Relaxed structures: Sc3Si5 on GaAs(110)

The contact is strained to fit the semiconductor's face, in one or more orientations, and the learned potential PET-MAD chose the terminations. DFT then relaxed each cell, with the semiconductor's middle held.

A periodic cell with two interfaces (As57Ga55Sc33Si40), relaxed in r2SCAN:
185
Lattice="8.0194 0 0 0 11.3412 0 -2.0144 2.6609 42.9848" pbc="T T T"
Ga 2.005 2.835 0
Ga 6.015 2.835 0
As 0 4.253 0
As 4.01 4.253 0
Ga 2.005 8.506 0
Ga 6.015 8.506 0
As 0 9.924 0
As 4.01 9.924 0
As 2.005 1.418 2.005
As 6.015 1.418 2.005
Ga 0 5.671 2.005
Ga 4.01 5.671 2.005
As 2.005 7.088 2.005
As 6.015 7.088 2.005
Ga 0 11.341 2.005
Ga 4.01 11.341 2.005
Ga 2.005 2.835 4.01
Ga 6.015 2.835 4.01
As 0 4.253 4.01
As 4.01 4.253 4.01
Ga 2.005 8.506 4.01
Ga 6.015 8.506 4.01
As 0 9.924 4.01
As 4.01 9.924 4.01
As 2.005 1.418 6.015
As 6.015 1.418 6.015
Ga 0 5.671 6.015
Ga 4.01 5.671 6.015
As 2.005 7.088 6.015
As 6.015 7.088 6.015
Ga 0 11.341 6.015
Ga 4.01 11.341 6.015
Ga 2.004 2.86 8.044
Ga 6.014 2.86 8.008
As 0.001 4.274 8.02
As 4.008 4.274 8.02
Ga 2.004 8.53 7.99
Ga 6.013 8.486 7.996
As -0.02 9.889 7.998
As 4.027 9.889 7.998
Ga -0.025 11.38 9.921
Ga 4.029 11.381 9.92
As 2.002 1.397 9.988
As 6.012 1.471 9.968
Ga -0.068 5.681 10.02
Ga 4.074 5.681 10.019
As 2.003 7.181 10.08
As 6.013 7.267 10.121
As -0.041 4.286 12.121
As 4.048 4.285 12.121
Ga 2.002 8.901 12.244
As -0.032 10.391 12.197
As 4.037 10.389 12.196
Ga 6.014 2.494 12.299
Sc 6.012 6.111 12.433
Ga 2.003 12.038 12.433
Sc 2.003 6.023 12.457
Sc -0.033 1.014 14.385
Sc 4.036 1.014 14.386
Sc 0.024 8.601 14.38
Sc 3.98 8.601 14.381
Sc -0.014 4.808 14.817
Sc 4.018 4.809 14.817
Si 2.002 10.478 15.032
Si 6.011 10.482 15.03
Si 6.012 6.662 15.091
Si 2.002 2.973 15.187
Si 2.002 6.58 15.17
Si 6.012 2.996 15.261
Si 2.001 8.594 16.419
Si 6.011 8.606 16.397
Si 2.002 12.337 16.451
Si 6.011 12.329 16.456
Si 2.002 4.791 16.941
Si 6.011 4.813 16.999
Sc 0.006 2.722 17.446
Sc 3.997 2.722 17.446
Sc -0.007 6.863 17.406
Sc 4.009 6.863 17.406
Sc -0.006 10.458 17.364
Sc 4.008 10.458 17.365
Si 6.011 8.849 18.729
Si 2.001 8.844 18.759
Si 6.011 12.032 18.792
Si 2.001 12.07 18.776
Si 2.001 3.101 19.345
Si 6.011 3.073 19.33
Si 2.001 6.455 19.28
Si 6.011 6.466 19.28
Sc -0.034 4.792 20.447
Sc 4.036 4.792 20.448
Sc -0.03 8.318 20.585
Sc 4.032 8.318 20.585
Sc -0.003 12.6 20.63
Sc 4.005 12.6 20.63
Si 2.001 10.455 21.03
Si 6.011 10.434 21.087
Si 2.001 6.183 21.704
Si 6.011 6.331 21.745
Si 6.012 3.234 21.784
Si 2.002 3.326 21.777
Si 2.001 8.537 22.507
Si 2.002 12.326 22.592
Si 6.011 12.299 22.617
Si 6.011 8.599 22.679
Sc 0.045 10.433 23.44
Sc 3.958 10.432 23.44
Sc 0.091 6.769 23.567
Sc 3.911 6.77 23.567
Sc 0.025 2.697 23.711
Sc 3.978 2.697 23.711
Si 6.011 4.713 24.013
Si 2.002 4.751 24.134
Si 2.002 8.737 24.845
Si 6.011 9.345 25.035
Si 6.011 11.967 24.976
Si 2.001 12.101 24.952
Si 6.011 6.806 25.308
Si 6.011 2.946 25.728
Si 2.001 3.033 25.841
Si 2.001 6.495 25.852
Sc -0.165 4.856 26.229
Sc 4.168 4.856 26.229
Sc -0.032 8.275 26.626
Sc 4.034 8.275 26.626
Sc 0.003 12.629 26.841
Sc 3.998 12.628 26.842
As 6.011 6.509 27.647
Sc 2.001 5.799 28.471
Ga 6.011 2.368 28.727
Ga 2.001 8.614 28.742
As -0.003 10.153 28.713
As 4.005 10.153 28.713
Ga 2.001 2.282 28.82
As 0.057 3.919 28.863
As 3.945 3.919 28.863
Ga 6.011 8.655 29.041
Ga -0.046 5.435 30.898
Ga 4.044 5.436 30.898
As 1.999 6.972 30.878
As 6.009 6.971 30.919
Ga -0.019 11.203 30.997
Ga 4.018 11.203 30.997
As 1.999 12.559 31.045
As 6.009 12.622 31.006
As -0.027 9.712 32.944
As 4.023 9.712 32.944
Ga 1.998 2.665 32.978
Ga 6.008 2.663 32.985
As -0.007 4.091 32.954
As 4.003 4.091 32.954
Ga 1.998 8.343 32.982
Ga 6.008 8.273 32.997
Ga -0.005 5.492 34.965
Ga 3.999 5.492 34.965
As 1.997 6.906 34.964
As 6.007 6.891 34.996
Ga -0.006 11.159 34.954
Ga 4 11.159 34.954
As 1.997 12.584 34.975
As 6.007 12.58 34.977
Ga 1.995 2.661 36.97
Ga 6.005 2.661 36.97
As -0.009 4.078 36.97
As 4 4.078 36.97
Ga 1.995 8.331 36.97
Ga 6.005 8.331 36.97
As -0.009 9.749 36.97
As 4 9.749 36.97
Ga -0.009 5.496 38.975
Ga 4 5.496 38.975
As 1.995 6.914 38.975
As 6.005 6.914 38.975
Ga -0.009 11.167 38.975
Ga 4 11.167 38.975
As 1.995 12.584 38.975
As 6.005 12.584 38.975
Ga 1.995 2.661 40.98
Ga 6.005 2.661 40.98
As -0.009 4.078 40.98
As 4 4.078 40.98
Ga 1.995 8.331 40.98
Ga 6.005 8.331 40.98
As -0.009 9.749 40.98
As 4 9.749 40.98
